Relaxed surfaces of ScRhSi (Pnma)

Miller indices refer to the conventional cell with roughly a = 6.5 Å, b = 4.1 Å, c = 7.2 Å. A slab's termination, or an adsorbate's site, needn't be the most stable one. Unless it was free, the lattice is the bulk crystal's, which may come from another functional.

A (101) slab (8 Rh, 8 Sc and 8 Si atoms), relaxed in RPBE:
24
Lattice="4.0971 0 0 0 9.8397 0 0 0 22.9929" pbc="T T F"
Si 1.024 7.162 7.491
Sc 3.073 9.223 7.591
Sc 1.024 4.327 7.675
Rh 3.073 2.334 8.174
Si 1.024 1.189 8.45
Rh 3.073 6.587 8.576
Rh 1.024 8.691 9.426
Si 3.073 4.289 9.564
Rh 1.024 3.063 10.186
Sc 3.073 1.008 10.542
Sc 1.024 6 10.623
Si 3.073 7.969 10.611
Si 1.024 1.87 12.382
Sc 3.073 3.84 12.37
Sc 1.024 8.832 12.451
Rh 3.073 6.777 12.807
Si 1.024 5.551 13.429
Rh 3.073 1.149 13.567
Rh 1.024 3.253 14.417
Si 3.073 8.651 14.543
Rh 1.024 7.505 14.819
Sc 3.073 5.513 15.318
Sc 1.024 0.616 15.402
Si 3.073 2.677 15.502

A (101) slab with O added as an adsorbate (1 O, 16 Rh, 16 Sc and 16 Si atoms), relaxed in RPBE with the first 24 atoms held:
49
Lattice="8.1942 0 0 0 9.8397 0 0 0 22.9929" pbc="T T F"
Si 1.024 7.162 6.241
Si 5.121 7.162 6.241
Sc 3.073 9.223 6.341
Sc 7.17 9.223 6.341
Sc 1.024 4.327 6.425
Sc 5.121 4.327 6.425
Rh 3.073 2.334 6.924
Rh 7.17 2.334 6.924
Si 1.024 1.189 7.2
Si 5.121 1.189 7.2
Rh 3.073 6.587 7.326
Rh 7.17 6.587 7.326
Rh 1.024 8.691 8.176
Rh 5.121 8.691 8.176
Si 3.073 4.289 8.314
Si 7.17 4.289 8.314
Rh 1.024 3.063 8.936
Rh 5.121 3.063 8.936
Sc 3.073 1.008 9.292
Sc 7.17 1.008 9.292
Sc 1.024 6 9.373
Sc 5.121 6 9.373
Si 3.073 7.969 9.361
Si 7.17 7.969 9.361
Si 1 1.87 11.144
Si 5.146 1.87 11.144
Sc 3.073 3.822 11.106
Sc 7.17 3.839 11.12
Sc 0.986 8.844 11.223
Sc 5.159 8.844 11.223
Rh 3.073 6.759 11.539
Rh 7.17 6.767 11.565
Rh 3.073 1.148 12.186
Si 1.022 5.534 12.182
Si 5.123 5.534 12.182
Rh 7.17 1.122 12.318
Rh 1.026 3.214 13.191
Rh 5.119 3.214 13.191
Si 3.073 8.606 13.189
Si 7.17 8.689 13.397
Rh 1.019 7.508 13.567
Rh 5.126 7.508 13.567
Sc 3.073 5.508 14.052
Sc 7.17 5.459 14.056
Si 7.17 2.577 14.237
Si 3.073 2.723 14.262
Sc 1.271 0.604 14.35
Sc 4.875 0.604 14.35
O 3.073 1.299 15.302

A (101) slab with O added as an adsorbate (1 O, 16 Rh, 16 Sc and 16 Si atoms), relaxed in RPBE with the first 24 atoms held:
49
Lattice="8.1942 0 0 0 9.8397 0 0 0 22.9929" pbc="T T F"
Si 1.024 7.162 6.241
Si 5.121 7.162 6.241
Sc 3.073 9.223 6.341
Sc 7.17 9.223 6.341
Sc 1.024 4.327 6.425
Sc 5.121 4.327 6.425
Rh 3.073 2.334 6.924
Rh 7.17 2.334 6.924
Si 1.024 1.189 7.2
Si 5.121 1.189 7.2
Rh 3.073 6.587 7.326
Rh 7.17 6.587 7.326
Rh 1.024 8.691 8.176
Rh 5.121 8.691 8.176
Si 3.073 4.289 8.314
Si 7.17 4.289 8.314
Rh 1.024 3.063 8.936
Rh 5.121 3.063 8.936
Sc 3.073 1.008 9.292
Sc 7.17 1.008 9.292
Sc 1.024 6 9.373
Sc 5.121 6 9.373
Si 3.073 7.969 9.361
Si 7.17 7.969 9.361
Si 1.024 1.896 11.106
Si 5.121 1.876 11.12
Sc 3.094 3.87 11.136
Sc 7.149 3.87 11.136
Sc 5.121 8.823 11.209
Sc 1.024 8.859 11.182
Rh 3.076 6.775 11.585
Rh 7.167 6.775 11.585
Si 1.024 5.587 12.067
Rh 3.071 1.163 12.279
Rh 7.171 1.163 12.279
Si 5.122 5.575 12.33
Rh 1.024 3.255 13.132
Rh 5.122 3.256 13.152
Si 3.083 8.693 13.237
Si 7.16 8.693 13.236
Rh 1.024 7.586 13.539
Rh 5.122 7.588 13.583
Sc 1.024 0.617 14.12
Sc 5.121 0.628 14.173
Si 3.079 2.656 14.217
Si 7.164 2.656 14.218
Sc 2.681 5.465 14.313
Sc 7.561 5.465 14.311
O 1.023 5.952 15.242
